Relaxed structures: SnCl3

In SnCl3, every Cl atom was replaced by F, Br or I. Each began in the structure of SnCl3, and the atoms and the lattice relaxed within its symmetry.

SnCl3 (C2/m), relaxed in HSE06+D3 (VASP):
{"group": "C2/m", "cell": {"a": 6.704, "b": 11.625, "c": 8.148, "beta": 107.63}, "sites": [["Cl", "4i", 0.2362, 0, 0.7281], ["Cl", "8j", 0.2474, 0.339, 0.7096], ["Sn", "4i", 0.0578, 0, 0.1806]]}

SnCl3 (C2/m), relaxed in LDA (CP2K):
{"group": "C2/m", "cell": {"a": 6.23, "b": 10.777, "c": 7.469, "beta": 105.01}, "sites": [["Cl", "4i", 0.246, 0, 0.6992], ["Cl", "8j", 0.2275, 0.3262, 0.706], ["Sn", "4i", 0.0659, 0, 0.1898]]}

SnF3 (C2/m), relaxed in r2SCAN+D3(BJ) (our DFT code):
{"group": "C2/m", "cell": {"a": 5.128, "b": 6.474, "c": 6.135, "beta": 95.18}, "sites": [["F", "4i", 0.2253, 0, 0.5409], ["F", "8j", 0.1117, 0.2988, 0.7882], ["Sn", "4i", 0.0704, 0, 0.2265]]}

SnF3 (C2/m), relaxed in rVV10 (our DFT code):
{"group": "C2/m", "cell": {"a": 5.237, "b": 6.572, "c": 6.272, "beta": 95.63}, "sites": [["F", "4i", 0.2273, 0, 0.5408], ["F", "8j", 0.1097, 0.2993, 0.7919], ["Sn", "4i", 0.0721, 0, 0.2276]]}

SnF3 (C2/m), relaxed in HSE06+D3 (VASP):
{"group": "C2/m", "cell": {"a": 5.203, "b": 6.472, "c": 6.155, "beta": 95.49}, "sites": [["F", "4i", 0.2215, 0, 0.5387], ["F", "8j", 0.1182, 0.2961, 0.7888], ["Sn", "4i", 0.0705, 0, 0.2257]]}

SnF3 (C2/m), relaxed in LDA (CP2K):
{"group": "C2/m", "cell": {"a": 5.067, "b": 6.452, "c": 6.051, "beta": 95.85}, "sites": [["F", "4i", 0.2302, 0, 0.5443], ["F", "8j", 0.1036, 0.3009, 0.7907], ["Sn", "4i", 0.0756, 0, 0.2254]]}

SnBr3 (C2/m), relaxed in r2SCAN+D3(BJ) (our DFT code):
{"group": "C2/m", "cell": {"a": 6.871, "b": 11.911, "c": 8.101, "beta": 106.11}, "sites": [["Br", "4i", 0.2475, 0, 0.7161], ["Br", "8j", 0.2383, 0.3306, 0.7132], ["Sn", "4i", 0.0591, 0, 0.1809]]}

SnBr3 (C2/m), relaxed in rVV10 (our DFT code):
{"group": "C2/m", "cell": {"a": 6.787, "b": 11.75, "c": 8.006, "beta": 105.17}, "sites": [["Br", "4i", 0.247, 0.5, 0.2939], ["Br", "8j", 0.2278, 0.324, 0.7144], ["Sn", "4i", 0.064, 0, 0.1852]]}

SnBr3 (C2/m), relaxed in HSE06+D3 (VASP):
{"group": "C2/m", "cell": {"a": 7.094, "b": 12.312, "c": 8.416, "beta": 107.5}, "sites": [["Br", "4i", 0.2466, 0, 0.7349], ["Br", "8j", 0.2492, 0.1629, 0.2858], ["Sn", "4i", 0.0532, 0, 0.1753]]}

SnBr3 (C2/m), relaxed in LDA (CP2K):
{"group": "C2/m", "cell": {"a": 6.626, "b": 11.48, "c": 7.797, "beta": 105.45}, "sites": [["Br", "4i", 0.2449, 0.5, 0.2908], ["Br", "8j", 0.2316, 0.325, 0.7124], ["Sn", "4i", 0.061, 0, 0.1831]]}

SnI3 (C2/m), relaxed in r2SCAN+D3(BJ) (our DFT code):
{"group": "C2/m", "cell": {"a": 7.446, "b": 12.905, "c": 8.463, "beta": 106.34}, "sites": [["I", "4i", 0.2467, 0.5, 0.2768], ["I", "8j", 0.2384, 0.328, 0.7257], ["Sn", "4i", 0.0574, 0, 0.1736]]}

SnI3 (C2/m), relaxed in rVV10 (our DFT code):
{"group": "C2/m", "cell": {"a": 7.328, "b": 12.7, "c": 8.308, "beta": 105.71}, "sites": [["I", "4i", 0.2381, 0.5, 0.2855], ["I", "8j", 0.2275, 0.3204, 0.7271], ["Sn", "4i", 0.0624, 0, 0.1791]]}

SnI3 (C2/m), relaxed in HSE06+D3 (VASP):
{"group": "C2/m", "cell": {"a": 7.634, "b": 13.254, "c": 8.759, "beta": 106.73}, "sites": [["I", "4i", 0.2459, 0.5, 0.2622], ["I", "8j", 0.2483, 0.1661, 0.2744], ["Sn", "4i", 0.0505, 0, 0.1684]]}

SnI3 (C2/m), relaxed in LDA (CP2K):
{"group": "C2/m", "cell": {"a": 7.174, "b": 12.425, "c": 8.179, "beta": 105.59}, "sites": [["I", "4i", 0.2372, 0.5, 0.2829], ["I", "8j", 0.2324, 0.3217, 0.7259], ["Sn", "4i", 0.0584, 0, 0.1752]]}
